Relaxed crystal structures

Sc5Te2 (Cmcm), relaxed in r2SCAN:
{"group": "Cmcm", "cell": {"a": 4.194, "b": 36.969, "c": 4.165}, "sites": [["Sc", "4c", 0, 0.0326, 0.25], ["Sc", "4c", 0, 0.2499, 0.25], ["Sc", "4c", 0, 0.4654, 0.25], ["Sc", "4c", 0, 0.612, 0.25], ["Sc", "4c", 0, 0.8267, 0.25], ["Te", "4c", 0, 0.6907, 0.25], ["Te", "4c", 0, 0.9059, 0.25]]}

Sc5Te2 (Cmcm), relaxed in PBEsol:
{"group": "Cmcm", "cell": {"a": 4.15, "b": 36.389, "c": 4.114}, "sites": [["Sc", "4c", 0, 0.033, 0.25], ["Sc", "4c", 0, 0.25, 0.25], ["Sc", "4c", 0, 0.4652, 0.25], ["Sc", "4c", 0, 0.612, 0.25], ["Sc", "4c", 0, 0.8255, 0.25], ["Te", "4c", 0, 0.691, 0.25], ["Te", "4c", 0, 0.9056, 0.25]]}

Sc5Te6 (C2/m), relaxed in r2SCAN:
{"group": "C2/m", "cell": {"a": 7.18, "b": 12.39, "c": 7.166, "beta": 109.55}, "sites": [["Sc", "2a", 0, 0, 0], ["Sc", "4g", 0, 0.3322, 0], ["Sc", "4h", 0, 0.1647, 0.5], ["Te", "4i", 0.2544, 0, 0.747], ["Te", "8j", 0.2461, 0.3356, 0.7467]]}

Sc5Te (P4/mmm), relaxed in r2SCAN:
{"group": "P4/mmm", "cell": {"a": 3.795, "c": 10.02}, "sites": [["Sc", "1a", 0, 0, 0], ["Sc", "2g", 0, 0, 0.3441], ["Sc", "2h", 0.5, 0.5, 0.1678], ["Te", "1d", 0.5, 0.5, 0.5]]}

Sc8Te (I4/mmm), relaxed in r2SCAN:
{"group": "I4/mmm", "cell": {"a": 10.008, "c": 4.321}, "sites": [["Sc", "8h", 0.3355, 0.3355, 0], ["Sc", "8i", 0.3375, 0, 0], ["Te", "2a", 0, 0, 0]]}

Sc3Te (Cmcm), relaxed in r2SCAN:
{"group": "Cmcm", "cell": {"a": 3.765, "b": 11.273, "c": 8.951}, "sites": [["Sc", "4c", 0, 0.055, 0.25], ["Sc", "8f", 0, 0.3661, 0.0369], ["Te", "4c", 0, 0.7651, 0.25]]}

Sc5Te4 (I4/m), relaxed in r2SCAN:
{"group": "I4/m", "cell": {"a": 10.934, "c": 4.101}, "sites": [["Sc", "2a", 0, 0, 0], ["Sc", "8h", 0.3069, 0.3783, 0], ["Te", "8h", 0.063, 0.2685, 0]]}

Sc5Te4 (I4/m), no spin, relaxed in r2SCAN:
{"group": "I4/m", "cell": {"a": 11.022, "c": 4.051}, "sites": [["Sc", "2a", 0, 0, 0], ["Sc", "8h", 0.3017, 0.3818, 0], ["Te", "8h", 0.0682, 0.262, 0]]}

Sc5Te8 (C2/m), relaxed in r2SCAN:
{"group": "C2/m", "cell": {"a": 13.665, "b": 8.254, "c": 9.786, "beta": 133.46}, "sites": [["Sc", "2a", 0, 0, 0], ["Sc", "4h", 0, 0.2629, 0.5], ["Sc", "4i", 0.2639, 0, 0.009], ["Te", "4i", 0.0318, 0, 0.3274], ["Te", "4i", 0.4545, 0, 0.6656], ["Te", "8j", 0.2081, 0.2461, 0.169]]}
